Relaxed structures from a DFT study of an O vacancy near the interface of amorphous SiO2 on amorphous InGaZnO4

They can include metastable forms and reference structures, such as a clean host or a free molecule. Learned potentials proposed many of the starting structures, and made any amorphous part.

A reaction's end (Ga20H2In20O149Si35Zn20, charge +2), relaxed in r2SCAN:
246
Lattice="11 0 0 0 11 0 0 0 26.3236" pbc="T T T"
O 4.738 10.267 -0.003
O 6.96 4.502 0.067
O 7.58 9.915 0.13
Si 9.273 9.891 0.064
O 6.742 1.814 0.306
O 9.779 0.371 0.361
O 4.689 3.714 0.545
O 1.497 7.428 0.536
Zn 0.501 5.697 0.613
Ga 6.231 0.091 0.733
O 2.221 2.525 0.744
O 2.105 10.442 0.802
In 5.367 5.761 0.91
O 9.333 5.827 1.107
O 6.627 7.417 1.098
O 9.902 8.856 1.159
H 9.026 5.068 1.631
Zn 2.982 3.862 2.045
In 8.494 7.569 2.021
Ga 0.904 8.606 1.996
In 1.896 0.975 2.191
O 0.964 4.688 2.224
H 9.07 3.327 2.479
O 6.053 10.757 2.49
O 4.297 5.352 2.669
Zn 4.627 9.343 2.781
O 2.676 8.403 2.861
Ga 10.684 3.556 3.002
O 6.035 2.834 3.119
O 10.855 7.38 3.103
O 0.71 10.171 3.137
O 0.312 1.893 3.198
O 3.507 10.898 3.311
O 3.076 2.501 3.469
Zn 7.857 2.486 3.585
Ga 5.597 4.51 3.781
Zn 3.654 6.948 3.762
O 8.133 8.578 3.761
O 7.091 5.608 3.868
Zn 7.387 10.318 3.927
In 5.021 1.2 4.002
Zn 0.724 5.891 4.083
O 8.577 0.836 4.231
Ga 2.235 9.832 4.172
O 5.141 8.146 4.261
O 10.343 4.472 4.587
In 10.655 0.572 4.706
In 9.946 8.179 4.844
O 2.428 6.085 4.934
Zn 6.824 7.385 4.956
Ga 2.594 2.199 5.248
O 6.097 10.859 5.269
O 1.771 0.548 5.373
O 4.811 4.588 5.44
O 7.315 3.106 5.532
In 8.352 4.934 5.517
O 2.704 8.99 5.705
O 10.692 9.796 5.792
O 4.315 1.915 5.915
O 8.588 6.952 5.877
Zn 5.001 9.28 6.001
O 0.215 6.952 6.088
O 10.139 1.829 6.341
O 1.888 3.568 6.29
Ga 3.197 4.983 6.306
In 7.976 1.252 6.437
Zn 10.896 3.624 6.476
Ga 1.912 7.527 6.537
Ga 5.624 3.478 6.751
O 6.22 7.921 6.958
O 9.481 4.767 7.333
O 8.241 10.414 7.324
In 2.018 10.467 7.27
O 3.064 6.404 7.444
O 6.163 1.808 7.626
O 6.666 4.884 7.585
Ga 10.059 6.603 7.553
O 4.245 10.131 7.604
Ga 4.529 0.944 7.699
Zn 10.096 9.778 7.674
O 4.032 3.913 7.9
Ga 7.541 8.812 7.897
O 2.751 1.29 8.112
O 1.547 8.593 8.147
O 9.241 8.091 8.294
Zn 10.371 1.622 8.429
Zn 5.673 6.603 8.392
O 8.507 2.209 8.472
Ga 2.409 3.04 8.46
O 0.35 10.978 8.487
O 0.556 3.246 8.73
Ga 7.965 4.019 8.65
O 0.415 6.114 8.78
In 2.3 6.975 9.417
Ga 6.791 1.484 9.463
O 4.355 7.643 9.504
O 6.871 9.154 9.589
O 5.01 0.732 9.694
Ga 10.785 4.66 9.694
In 4.776 9.616 9.805
O 6.619 3.32 9.924
Zn 4.833 4.111 9.891
O 8.952 4.93 9.935
Zn 0.925 9.683 10.044
O 3.12 3.036 10.241
O 6.282 6.116 10.4
O 3.493 5.556 10.583
O 2.841 10.141 10.75
O 7.657 0.715 10.877
O 10.298 10.389 10.854
In 3.132 1.144 11.029
In 8.361 9.65 10.961
O 1.381 8.021 11.08
Ga 7.925 5.869 11.226
O 0.542 4.988 11.341
Ga 4.783 6.742 11.33
O 9.76 2.556 11.411
Zn 2.365 4.276 11.546
O 8.946 7.336 11.663
Ga 10.567 0.939 11.857
In 7.734 2.66 11.868
O 1.265 1.649 11.979
O 4.777 8.531 12.027
O 5.684 2.525 12.337
In 0.139 6.934 12.359
Zn 10.557 3.869 12.629
O 7.59 4.664 12.581
In 2.7 8.951 12.749
O 7.584 9.502 12.879
O 3.589 1.131 13.091
O 4.573 5.752 13.073
O 9.909 0.087 13.419
O 2.188 6.89 13.38
Si 5.102 1.56 13.544
O 2.463 4.193 13.471
Ga 5.756 9.218 13.542
O 10.213 5.536 13.642
Zn 8.508 7.905 13.577
O 5.923 0.158 13.657
O 10.404 8.422 13.685
O 1.361 10.199 13.733
Zn 7.898 0.216 13.834
In 5.955 4.254 13.918
Si 3.12 5.653 13.898
In 1.891 2.069 14.02
O 8.206 2.133 14.029
O 10.844 2.715 14.145
Si 10.832 9.918 14.139
O 6.616 7.755 14.397
O 4.067 9.226 14.503
O 5.105 2.562 14.785
Si 9.458 2.587 14.992
Si 9.752 5.496 15.195
O 8.644 6.689 15.412
O 9.089 4.068 15.548
O 3.43 5.683 15.484
O 6.36 5.316 15.564
Si 6.987 6.756 15.636
O 10.377 10.057 15.704
O 2.066 2.052 16
O 0.041 5.743 16.122
Si 4.036 9.708 16.073
O 9.717 1.581 16.224
O 5.373 10.599 16.259
O 7.89 10.793 16.405
O 2.728 10.547 16.483
Si 9.497 0.033 16.639
Si 3.593 5.142 17.009
Si 2.451 1.019 17.147
O 4.39 3.761 17.052
O 6.638 7.446 17.051
O 4.195 8.481 17.098
Si 6.509 0.199 17.211
O 6.309 1.797 17.363
O 2.092 4.969 17.62
Si 0.584 5.546 17.619
Si 4.96 2.538 17.908
Si 5.243 7.529 17.877
O 3.783 1.431 17.997
O 4.447 6.134 17.973
O 1.26 0.919 18.241
O 9.886 10.783 18.176
O 0.577 7.019 18.299
O 10.584 4.578 18.461
O 6.485 10.548 18.698
Si 10.892 0.719 19.043
O 10.064 2.095 19.279
O 5.71 8.11 19.332
O 5.37 3.101 19.386
O 2.605 8.191 19.589
Si 10.333 3.609 19.722
Si 1.194 7.403 19.725
Si 5.878 9.641 19.881
O 4.366 10.031 20.345
O 0.203 0.033 20.468
O 3.103 3.888 20.456
O 0.19 8.377 20.544
Si 4.697 3.844 20.627
O 1.469 6.047 20.558
O 0.62 3.565 20.685
O 9.107 4.16 20.674
O 5.149 5.396 20.803
Si 3.328 8.908 20.855
Si 1.792 4.565 21.08
O 6.756 9.815 21.232
Si 0.597 9.741 21.331
O 2.175 9.666 21.703
O 4.019 7.726 21.75
O 5.053 3.054 21.998
Si 4.959 6.445 22.009
Si 8.849 3.969 22.246
O 6.457 6.952 22.312
O 7.643 2.949 22.536
O 1.927 4.697 22.692
O 10.813 9.814 22.733
O 8.878 8.011 22.754
Si 6.737 10.354 22.77
O 6.079 0.831 22.918
Si 6.165 2.43 22.963
O 10.209 3.519 23.006
O 8.476 5.385 23.049
Si 7.799 6.896 23.139
O 8.309 10.569 23.182
O 4.373 5.617 23.314
Si 9.42 9.417 23.383
O 6.039 9.321 23.782
Si 2.945 5.063 23.873
O 5.877 2.96 24.481
Si 10.627 3.525 24.562
O 2.335 6.306 24.746
O 3.034 3.705 24.781
O 7.515 6.944 24.762
O 0.776 2.453 24.866
O 9.66 9.224 24.97
O 2.985 0.926 25.117
O 2.784 9.057 25.087
O 10.821 5.04 25.202
O 9.193 3.211 25.321
Si 2.306 2.396 25.445
In 8.624 5.294 25.439
In 6.091 8.439 25.594
Si 2.706 7.549 25.717
Si 3.124 10.465 25.876
Si 5.989 3.205 26.066
Zn 8.666 1.701 26.198
O 4.264 7.26 26.206

A reaction's end (Ga20H2In20O149Si35Zn20, charge +2), relaxed in r2SCAN:
246
Lattice="11 0 0 0 11 0 0 0 26.3236" pbc="T T T"
Si 9.284 9.931 0.048
O 6.955 4.477 0.11
O 7.584 9.961 0.149
O 9.793 0.426 0.232
O 4.649 10.246 0.15
O 6.689 1.808 0.317
O 1.564 7.445 0.532
O 4.664 3.749 0.56
Zn 0.442 5.756 0.598
Ga 6.197 0.081 0.749
O 2.225 2.464 0.725
O 1.953 10.332 0.743
In 5.468 5.798 0.964
O 9.525 5.879 1.056
O 6.724 7.438 1.105
O 9.974 8.983 1.176
Zn 3.086 3.919 1.881
Ga 0.944 8.717 1.868
In 1.611 0.944 2.039
In 8.68 7.478 1.951
H 8.473 3.527 2.195
O 1.274 4.87 2.153
H 8.99 2.97 2.319
O 6.027 10.736 2.524
O 4.359 5.398 2.696
Zn 4.543 9.399 2.672
O 2.738 8.53 2.845
O 10.897 1.905 2.865
O 10.954 7.503 3.076
O 0.689 10.244 3.131
O 3.389 0.139 3.216
O 5.845 2.793 3.173
Ga 0.575 3.545 3.234
O 2.351 2.85 3.575
Zn 7.648 2.394 3.667
Zn 3.687 7.014 3.742
O 8.163 8.511 3.667
Ga 5.581 4.517 3.828
O 7.106 5.548 3.861
Zn 7.39 10.211 3.908
Zn 0.815 6.048 3.999
In 5.058 1.056 4.077
Ga 2.233 9.96 4.145
O 8.491 0.811 4.232
O 5.167 8.212 4.247
O 10.588 4.46 4.532
In 10.589 0.655 4.619
In 9.96 8.229 4.795
Zn 6.857 7.362 4.888
O 2.479 6.165 4.953
Ga 2.539 2.22 5.32
O 6.17 10.8 5.326
O 1.674 0.591 5.367
In 8.528 4.908 5.358
O 7.356 3.155 5.527
O 4.804 4.581 5.481
O 2.66 9.076 5.673
O 4.257 1.869 5.834
O 8.634 6.92 5.789
O 10.489 9.911 5.755
Zn 5.018 9.241 6.02
O 0.234 7.039 6.062
O 10.128 1.889 6.294
Ga 3.207 5.033 6.332
In 7.983 1.26 6.44
O 1.918 3.609 6.417
Zn 10.932 3.657 6.532
Ga 1.935 7.578 6.521
Ga 5.667 3.578 6.818
O 6.26 7.927 6.956
O 9.488 4.796 7.283
In 2.012 10.504 7.27
O 3.081 6.462 7.451
Ga 10.06 6.636 7.497
O 8.175 10.533 7.547
O 6.144 1.868 7.57
O 6.668 4.949 7.65
O 4.244 10.142 7.587
Ga 4.54 0.954 7.699
Zn 10.059 9.842 7.665
O 4.063 3.946 7.931
Ga 7.529 8.847 7.929
O 2.762 1.328 8.072
O 1.56 8.632 8.146
O 9.24 8.124 8.228
Zn 10.365 1.654 8.436
O 8.508 2.249 8.448
Zn 5.699 6.637 8.425
O 0.343 0.015 8.474
Ga 2.419 3.075 8.463
Ga 7.977 4.058 8.649
O 0.415 6.141 8.744
O 0.551 3.264 8.756
Ga 6.829 1.487 9.424
In 2.3 7.001 9.415
O 4.359 7.657 9.517
O 5.043 0.739 9.649
O 6.862 9.078 9.641
Ga 10.79 4.705 9.688
In 4.783 9.629 9.815
O 6.638 3.314 9.922
Zn 4.855 4.132 9.913
O 8.959 4.969 9.924
Zn 0.927 9.695 10.036
O 3.128 3.045 10.245
O 6.262 6.092 10.433
O 3.474 5.574 10.589
O 2.849 10.165 10.74
O 10.302 10.397 10.846
O 7.66 0.71 10.855
In 3.128 1.162 11.045
In 8.363 9.656 10.974
O 1.383 8.037 11.084
Ga 7.92 5.871 11.24
O 0.536 5.005 11.341
Ga 4.768 6.75 11.347
O 9.747 2.557 11.408
Zn 2.359 4.286 11.549
O 8.942 7.338 11.671
Ga 10.564 0.946 11.856
In 7.718 2.644 11.865
O 1.259 1.665 11.983
O 4.767 8.54 12.039
O 5.67 2.517 12.331
In 0.143 6.94 12.368
Zn 10.536 3.874 12.623
O 7.596 4.652 12.584
In 2.699 8.957 12.762
O 7.582 9.508 12.893
O 3.579 1.132 13.104
O 4.569 5.751 13.081
O 9.904 0.088 13.412
O 2.187 6.892 13.388
Si 5.095 1.562 13.55
O 2.456 4.196 13.474
O 10.21 5.538 13.644
Zn 8.507 7.905 13.587
Ga 5.754 9.219 13.556
O 5.915 0.159 13.666
O 10.404 8.426 13.685
O 1.356 10.207 13.73
Zn 7.892 0.214 13.855
In 5.96 4.257 13.923
Si 3.116 5.653 13.909
In 1.879 2.079 14.031
O 8.195 2.128 14.033
O 10.83 2.715 14.142
Si 10.826 9.923 14.136
O 6.616 7.752 14.401
O 4.067 9.217 14.517
O 5.104 2.569 14.785
Si 9.448 2.583 14.996
Si 9.75 5.492 15.199
O 8.644 6.689 15.418
O 9.079 4.066 15.547
O 3.429 5.678 15.492
O 6.36 5.316 15.571
Si 6.987 6.757 15.644
O 10.366 10.057 15.698
O 2.055 2.044 16.009
O 0.042 5.728 16.122
Si 4.036 9.698 16.089
O 9.707 1.573 16.226
O 5.376 10.582 16.273
O 7.886 10.782 16.434
O 2.727 10.539 16.482
Si 9.494 0.026 16.65
Si 3.593 5.136 17.02
O 4.385 3.752 17.058
O 6.635 7.449 17.057
O 4.189 8.472 17.116
Si 6.502 0.188 17.237
Si 2.449 1.008 17.152
O 6.305 1.787 17.371
O 2.092 4.973 17.628
Si 0.576 5.528 17.624
Si 4.957 2.53 17.917
Si 5.243 7.523 17.891
O 3.782 1.42 17.998
O 4.456 6.123 17.981
O 9.9 10.755 18.178
O 1.266 0.897 18.251
O 0.542 6.996 18.311
O 10.586 4.537 18.447
O 6.46 10.545 18.729
Si 10.899 0.692 19.054
O 10.063 2.061 19.271
O 5.711 8.099 19.345
O 5.362 3.085 19.395
O 2.571 8.145 19.608
Si 10.339 3.574 19.716
Si 1.146 7.381 19.743
Si 5.848 9.629 19.907
O 3.116 3.956 20.447
O 4.325 9.993 20.351
O 0.212 0.018 20.482
O 0.148 8.372 20.545
Si 4.704 3.843 20.637
O 1.387 6.03 20.594
O 0.641 3.521 20.66
O 9.109 4.116 20.656
O 5.224 5.371 20.822
Si 3.302 8.858 20.871
Si 1.775 4.554 21.088
O 6.703 9.808 21.272
Si 0.576 9.718 21.35
O 2.152 9.609 21.73
O 4.008 7.674 21.75
O 5.012 3.022 22.003
Si 4.972 6.411 22.028
Si 8.842 3.936 22.231
O 6.441 6.961 22.381
O 7.61 2.938 22.513
O 1.913 4.658 22.701
O 10.785 9.801 22.748
O 8.86 7.985 22.758
Si 6.704 10.35 22.81
O 6.06 0.832 22.961
Si 6.141 2.433 22.971
O 10.197 3.441 22.969
O 8.495 5.356 22.997
Si 7.817 6.833 23.153
O 8.284 10.545 23.202
O 4.369 5.551 23.3
Si 9.392 9.386 23.391
Si 2.947 5.003 23.876
O 5.99 9.358 23.853
O 5.859 2.977 24.491
Si 10.617 3.499 24.528
O 0.745 2.391 24.847
O 3.033 3.622 24.76
O 2.389 6.243 24.777
O 7.54 6.876 24.773
O 9.612 9.178 24.981
O 2.94 0.849 25.125
O 10.885 4.99 25.139
O 2.837 9.001 25.061
O 9.171 3.223 25.286
Si 2.269 2.333 25.412
In 8.701 5.306 25.598
In 6.179 8.389 25.601
Si 2.766 7.5 25.721
Si 3.082 10.396 25.883
Zn 8.591 1.69 26.077
Si 5.96 3.217 26.076
O 4.326 7.238 26.22

A reaction's end (Ga20H2In20O149Si35Zn20, charge +2), relaxed in HSE06:
246
Lattice="11 0 0 0 11 0 0 0 26.3236" pbc="T T T"
O 6.897 4.515 0.035
O 4.685 10.271 0.046
O 7.577 10.037 0.175
Si 9.251 10.216 0.189
O 6.531 1.902 0.389
O 4.595 3.895 0.471
O 1.567 7.471 0.51
Zn 0.409 5.805 0.554
Ga 6.178 0.147 0.727
Zn 8.521 2.28 0.684
O 2.297 2.414 0.711
O 2.043 10.34 0.741
O 9.547 0.675 0.792
In 5.463 5.852 0.943
O 9.497 6.01 0.97
O 6.636 7.541 1.126
O 9.973 9.104 1.15
Zn 3.058 3.983 1.765
In 8.63 7.613 1.797
H 10.318 1.34 1.949
Ga 0.994 8.725 1.863
In 1.909 0.908 2.107
O 1.231 4.805 2.079
H 8.581 3.108 2.184
O 6.038 10.718 2.497
O 10.927 1.75 2.659
O 4.358 5.378 2.674
Zn 4.636 9.336 2.718
O 2.796 8.508 2.837
O 0.033 7.498 3.037
Ga 0.492 3.477 3.105
O 0.78 10.255 3.107
O 5.809 2.733 3.175
O 3.479 0.074 3.321
Zn 7.757 2.442 3.462
O 2.189 2.691 3.538
O 8.181 8.481 3.609
Ga 5.557 4.445 3.802
Zn 3.696 6.973 3.759
Zn 7.456 10.212 3.841
O 7.051 5.497 3.864
Zn 0.818 5.979 3.952
In 5.155 1.03 4.122
O 8.543 0.797 4.182
Ga 2.271 9.878 4.162
O 5.181 8.168 4.281
O 10.56 4.357 4.426
In 10.591 0.52 4.637
In 9.952 8.109 4.728
Zn 6.874 7.301 4.823
O 2.471 6.091 4.926
Ga 2.498 2.133 5.311
In 8.505 4.831 5.289
O 6.257 10.756 5.321
O 1.643 0.505 5.372
O 7.36 3.083 5.448
O 4.764 4.489 5.455
O 8.627 6.836 5.714
O 2.649 8.997 5.685
O 10.492 9.77 5.696
O 4.209 1.782 5.814
O 0.223 6.942 6.021
Zn 5.086 9.207 6.041
O 10.14 1.81 6.25
Ga 3.184 4.963 6.317
In 7.969 1.216 6.367
O 1.894 3.544 6.375
Zn 10.914 3.588 6.496
Ga 1.907 7.504 6.51
Ga 5.66 3.544 6.797
O 6.292 7.905 6.988
O 9.475 4.738 7.214
In 2.028 10.428 7.279
O 3.042 6.385 7.438
O 6.126 1.835 7.522
Ga 10.053 6.561 7.459
O 8.224 10.506 7.501
O 6.653 4.901 7.623
Zn 10.085 9.751 7.605
O 4.245 10.115 7.566
Ga 4.518 0.932 7.682
O 4.032 3.87 7.908
Ga 7.557 8.844 7.93
O 2.736 1.272 8.048
O 1.545 8.564 8.122
O 9.239 8.053 8.175
Zn 10.344 1.578 8.4
O 8.489 2.213 8.396
Zn 5.732 6.632 8.438
O 0.336 10.936 8.449
Ga 2.39 3.009 8.452
Ga 7.971 4.016 8.606
O 0.528 3.209 8.734
O 0.407 6.083 8.714
Ga 6.812 1.48 9.378
In 2.291 6.966 9.399
O 4.342 7.648 9.511
O 5.039 0.712 9.612
O 6.874 9.108 9.63
Ga 10.787 4.658 9.671
In 4.775 9.613 9.793
O 6.623 3.295 9.885
Zn 4.822 4.068 9.874
O 8.954 4.927 9.877
Zn 0.905 9.672 10.056
O 3.092 2.995 10.234
O 6.283 6.121 10.412
O 3.493 5.541 10.557
O 2.851 10.151 10.736
O 7.649 0.729 10.813
O 10.286 10.409 10.855
In 8.339 9.717 10.97
In 3.109 1.134 11.073
O 1.376 8.002 11.069
Ga 7.934 5.843 11.203
O 0.524 4.981 11.321
Ga 4.771 6.732 11.323
O 9.744 2.531 11.43
Zn 2.355 4.282 11.526
O 8.965 7.282 11.672
In 7.716 2.621 11.844
Ga 10.565 0.933 11.9
O 1.262 1.63 12.018
O 4.752 8.513 12.042
O 5.679 2.497 12.305
In 0.127 6.924 12.359
O 7.592 4.623 12.541
Zn 10.529 3.864 12.626
In 2.7 8.916 12.77
O 7.577 9.503 12.871
O 3.589 1.155 13.109
O 4.571 5.73 13.059
O 9.91 0.054 13.437
O 2.195 6.87 13.365
Si 5.115 1.561 13.534
O 2.465 4.188 13.452
Ga 5.749 9.21 13.543
Zn 8.502 7.891 13.555
O 5.918 0.151 13.651
O 10.239 5.52 13.659
O 10.396 8.399 13.693
O 1.355 10.142 13.736
Zn 7.892 0.191 13.901
In 5.978 4.257 13.897
Si 3.125 5.639 13.892
In 1.897 2.109 14.037
O 8.217 2.107 14.016
O 10.841 2.702 14.141
Si 10.829 9.886 14.157
O 6.629 7.762 14.396
O 4.074 9.228 14.517
O 5.154 2.574 14.758
Si 9.458 2.568 14.985
Si 9.752 5.476 15.203
O 8.645 6.668 15.399
O 9.08 4.047 15.532
O 6.36 5.322 15.533
O 3.424 5.666 15.474
Si 6.996 6.753 15.627
O 10.365 10.036 15.718
O 2.096 2.039 15.998
Si 4.05 9.71 16.087
O 9.724 1.563 16.214
O 0.015 5.715 16.157
O 5.383 10.604 16.265
O 7.891 10.804 16.435
O 2.744 10.544 16.503
Si 9.504 0.026 16.659
O 4.372 3.753 17.047
Si 3.587 5.141 17.006
O 6.65 7.432 17.043
O 4.215 8.478 17.101
Si 6.503 0.206 17.236
Si 2.461 1.018 17.157
O 6.297 1.8 17.388
O 2.088 4.997 17.619
Si 0.57 5.542 17.65
Si 4.95 2.55 17.925
Si 5.259 7.518 17.871
O 3.78 1.437 18.017
O 4.461 6.126 17.953
O 1.255 0.934 18.227
O 9.902 10.79 18.192
O 0.541 7.022 18.309
O 10.607 4.561 18.511
O 6.462 10.546 18.712
Si 10.909 0.727 19.059
O 10.071 2.09 19.308
O 5.731 8.093 19.319
O 5.352 3.136 19.389
O 2.583 8.097 19.639
Si 1.125 7.4 19.75
Si 10.355 3.595 19.778
Si 5.853 9.62 19.88
O 4.329 9.97 20.319
O 3.122 4.086 20.399
O 0.268 0.051 20.472
O 0.15 8.423 20.533
Si 4.698 3.896 20.63
O 1.286 6.046 20.604
O 0.664 3.515 20.712
O 9.148 4.157 20.734
O 5.286 5.39 20.871
Si 3.327 8.837 20.875
Si 1.771 4.598 21.084
O 6.706 9.796 21.236
Si 0.611 9.752 21.345
O 2.182 9.6 21.724
O 4.068 7.686 21.77
O 4.931 3.037 21.983
Si 5.031 6.428 22.075
Si 8.826 4.001 22.301
O 6.503 6.98 22.443
O 7.507 3.117 22.532
O 1.941 4.713 22.682
O 10.844 9.862 22.745
Si 6.748 10.413 22.741
O 6.065 0.878 22.846
Si 6.083 2.473 22.944
O 8.916 8.117 23.033
O 8.326 10.678 23.034
O 10.098 3.379 23.083
O 8.581 5.454 23.08
O 4.386 5.573 23.336
Si 7.863 6.929 23.261
Si 9.445 9.61 23.451
O 6.107 9.433 23.839
Si 2.951 5.009 23.876
O 5.748 2.943 24.472
Si 10.532 3.398 24.64
O 2.963 3.604 24.726
O 2.382 6.234 24.792
O 0.694 2.316 24.929
O 7.525 6.919 24.864
O 2.826 9.006 25.017
O 9.726 9.807 25.032
O 2.924 0.836 25.064
O 10.859 4.905 25.179
Si 2.248 2.302 25.392
O 9.121 3.146 25.443
In 8.688 5.274 25.572
In 6.15 8.473 25.593
Si 2.766 7.516 25.695
Si 3.107 10.397 25.825
Si 5.877 3.264 26.031
O 4.32 7.278 26.19

A reaction's end (Ga20H2In20O149Si35Zn20, charge +2), relaxed in HSE06:
246
Lattice="11 0 0 0 11 0 0 0 26.3236" pbc="T T T"
Si 9.261 9.928 0.024
O 6.931 4.475 0.092
O 7.563 9.948 0.136
O 4.625 10.271 0.119
O 9.755 0.425 0.192
O 6.668 1.803 0.296
O 4.652 3.746 0.544
O 1.571 7.448 0.533
Zn 0.426 5.77 0.596
Ga 6.173 0.075 0.724
O 2.211 2.448 0.715
O 1.947 10.333 0.736
In 5.448 5.789 0.943
O 9.508 5.896 1.057
O 6.728 7.405 1.059
O 9.958 8.991 1.152
Zn 3.072 3.909 1.873
In 8.665 7.506 1.915
Ga 0.957 8.724 1.865
In 1.61 0.935 2.034
O 1.258 4.857 2.145
H 8.503 3.503 2.194
H 9.017 2.943 2.32
O 6.01 10.739 2.499
O 4.367 5.391 2.683
Zn 4.537 9.405 2.696
O 10.902 1.895 2.868
O 2.734 8.538 2.85
O 10.962 7.518 3.067
O 0.692 10.251 3.114
O 3.374 0.144 3.225
O 5.838 2.784 3.194
Ga 0.571 3.536 3.231
O 2.339 2.848 3.578
O 8.161 8.521 3.632
Zn 7.646 2.407 3.679
Zn 3.675 7.007 3.734
Ga 5.57 4.509 3.831
O 7.097 5.525 3.867
Zn 7.383 10.226 3.889
Zn 0.809 6.047 3.981
In 5.045 1.053 4.068
Ga 2.216 9.965 4.149
O 5.16 8.193 4.24
O 8.481 0.82 4.251
O 10.582 4.459 4.518
In 10.578 0.657 4.614
Zn 6.857 7.357 4.847
In 9.948 8.22 4.769
O 2.468 6.163 4.95
Ga 2.526 2.208 5.32
In 8.534 4.922 5.35
O 6.134 10.782 5.29
O 1.655 0.585 5.366
O 7.375 3.175 5.532
O 4.79 4.571 5.483
O 8.622 6.927 5.747
O 2.64 9.079 5.674
O 10.476 9.902 5.706
O 4.241 1.852 5.818
Zn 5.025 9.236 6.018
O 0.222 7.056 6.06
O 10.134 1.892 6.288
Ga 3.19 5.03 6.326
In 8.002 1.298 6.447
O 1.914 3.605 6.406
Zn 10.927 3.667 6.525
Ga 1.923 7.582 6.522
Ga 5.663 3.597 6.827
O 6.266 7.944 6.973
O 9.488 4.822 7.27
In 2.01 10.503 7.272
O 3.044 6.449 7.45
Ga 10.069 6.648 7.499
O 8.18 10.547 7.498
O 6.136 1.881 7.551
Zn 10.057 9.848 7.614
O 4.235 10.15 7.579
Ga 4.532 0.963 7.668
O 6.662 4.952 7.662
O 4.049 3.935 7.929
Ga 7.534 8.877 7.92
O 2.753 1.329 8.037
O 1.571 8.636 8.149
O 9.235 8.136 8.197
Zn 10.369 1.657 8.435
O 8.502 2.263 8.44
Zn 5.733 6.664 8.446
O 0.333 0.003 8.46
Ga 2.412 3.062 8.46
Ga 7.971 4.063 8.649
O 0.549 3.275 8.749
O 0.41 6.158 8.755
Ga 6.797 1.512 9.415
In 2.306 7.01 9.414
O 4.356 7.671 9.523
O 5.033 0.746 9.621
O 6.862 9.13 9.626
Ga 10.794 4.715 9.685
In 4.765 9.644 9.775
O 6.626 3.328 9.915
Zn 4.832 4.113 9.897
O 8.964 4.952 9.922
Zn 0.918 9.69 10.046
O 3.107 3.024 10.246
O 6.288 6.139 10.437
O 3.494 5.574 10.575
O 2.86 10.174 10.737
O 7.653 0.742 10.828
O 10.291 10.409 10.852
In 8.341 9.719 10.963
In 3.123 1.157 11.076
O 1.391 8.026 11.092
Ga 7.933 5.864 11.239
O 0.538 5 11.338
Ga 4.778 6.754 11.342
O 9.755 2.535 11.439
Zn 2.366 4.302 11.541
O 8.969 7.306 11.683
Ga 10.576 0.934 11.895
In 7.732 2.638 11.867
O 1.271 1.639 12.022
O 4.754 8.524 12.06
O 5.695 2.496 12.323
In 0.138 6.932 12.369
Zn 10.552 3.863 12.632
O 7.59 4.636 12.568
In 2.707 8.924 12.776
O 7.577 9.512 12.866
O 3.597 1.16 13.116
O 4.575 5.737 13.075
O 9.918 0.059 13.434
O 2.199 6.875 13.385
Si 5.122 1.565 13.549
O 2.47 4.191 13.467
Zn 8.513 7.911 13.566
Ga 5.758 9.214 13.555
O 5.923 0.155 13.679
O 10.227 5.522 13.653
O 10.408 8.404 13.698
O 1.365 10.155 13.738
Zn 7.9 0.2 13.885
In 5.976 4.266 13.915
Si 3.129 5.643 13.907
In 1.904 2.103 14.047
O 8.227 2.112 14.029
O 10.852 2.704 14.155
Si 10.839 9.893 14.154
O 6.656 7.778 14.421
O 4.085 9.214 14.527
O 5.15 2.582 14.772
Si 9.469 2.567 14.999
Si 9.765 5.476 15.204
O 8.664 6.669 15.424
O 9.098 4.048 15.549
O 6.37 5.333 15.548
O 3.439 5.663 15.488
Si 7.017 6.759 15.648
O 10.371 10.033 15.712
O 2.071 2.007 16.014
O 0.053 5.714 16.127
Si 4.059 9.686 16.097
O 9.723 1.552 16.224
O 5.39 10.579 16.288
O 2.749 10.515 16.502
O 7.895 10.784 16.451
Si 9.506 0.011 16.659
Si 3.606 5.133 17.016
O 4.383 3.741 17.057
O 6.667 7.432 17.068
O 4.222 8.455 17.111
Si 2.464 0.984 17.162
Si 6.511 0.186 17.253
O 6.306 1.782 17.389
O 2.106 4.987 17.627
Si 0.585 5.523 17.626
Si 4.955 2.525 17.922
Si 5.271 7.508 17.889
O 3.788 1.412 18.006
O 4.48 6.112 17.969
O 9.914 10.741 18.183
O 1.284 0.865 18.258
O 0.532 6.988 18.315
O 10.605 4.524 18.445
O 6.466 10.54 18.739
Si 10.915 0.674 19.056
O 10.089 2.047 19.256
O 5.727 8.091 19.341
O 5.348 3.09 19.396
O 2.559 8.135 19.606
Si 10.347 3.558 19.706
Si 1.136 7.374 19.744
Si 5.849 9.617 19.905
O 4.324 9.971 20.341
O 0.217 0.009 20.488
O 3.108 3.961 20.468
O 0.144 8.367 20.545
Si 4.695 3.84 20.641
O 9.101 4.08 20.628
O 1.375 6.026 20.594
O 0.636 3.519 20.665
O 5.223 5.362 20.828
Si 3.297 8.845 20.863
Si 1.762 4.556 21.095
O 6.696 9.802 21.27
Si 0.579 9.708 21.351
O 3.999 7.661 21.74
O 2.152 9.598 21.725
O 5.007 3.008 21.995
Si 4.96 6.402 22.028
Si 8.832 3.929 22.203
O 6.419 6.958 22.396
O 7.601 2.937 22.506
O 1.887 4.668 22.706
O 8.845 7.988 22.731
O 10.786 9.786 22.746
Si 6.709 10.349 22.801
O 8.49 5.36 22.926
O 6.065 0.827 22.953
Si 6.137 2.426 22.961
O 10.181 3.444 22.957
Si 7.818 6.822 23.123
O 8.289 10.546 23.176
O 4.344 5.544 23.292
Si 9.385 9.379 23.372
Si 2.926 5.001 23.875
O 6.007 9.365 23.855
O 5.848 2.968 24.478
Si 10.592 3.519 24.514
O 7.56 6.854 24.746
O 0.716 2.413 24.849
O 3.007 3.619 24.755
O 2.382 6.24 24.783
O 9.584 9.169 24.962
O 2.893 0.846 25.103
O 10.851 5.005 25.132
O 2.821 9 25.054
O 9.15 3.242 25.27
Si 2.24 2.331 25.403
In 8.687 5.307 25.615
In 6.196 8.364 25.572
Si 2.764 7.504 25.714
Si 3.063 10.4 25.866
Zn 8.564 1.692 26.021
Si 5.944 3.212 26.06
O 4.326 7.24 26.2
